Relaxed surfaces of Hg2As3P (Pm)

Miller indices refer to the conventional cell with roughly a = 11.0 Å, b = 3.6 Å, c = 4.1 Å, beta = 111.2°. A slab's termination, or an adsorbate's site, needn't be the most stable one. Unless it was free, the lattice is the bulk crystal's, which may come from another functional.

A (001) slab (12 As, 8 Hg and 4 P atoms), relaxed in r2SCAN with the first 12 atoms held:
24
Lattice="3.4881 0 0 0 11.1513 0 0 0 28.0762" pbc="T T F"
As 0 0.979 11.191
P 1.744 6.634 11.296
Hg 0 3.469 11.917
Hg 1.744 9.004 12.064
As 0 5.941 12.714
As 1.744 0.336 12.765
As 0 2.721 15.311
P 1.744 8.376 15.417
Hg 0 5.211 16.038
Hg 1.744 10.746 16.184
As 0 7.683 16.835
As 1.744 2.079 16.886
As 0 10.362 7.071
P 1.744 4.861 7.22
Hg 0 1.677 7.872
Hg 1.744 7.216 8.023
As 0 4.166 8.641
As 1.744 9.726 8.653
As 0 4.525 19.422
P 1.744 10.154 19.491
Hg 0 7.033 20.111
Hg 1.744 1.407 20.164
As 0 9.497 20.934
As 1.744 3.853 20.989
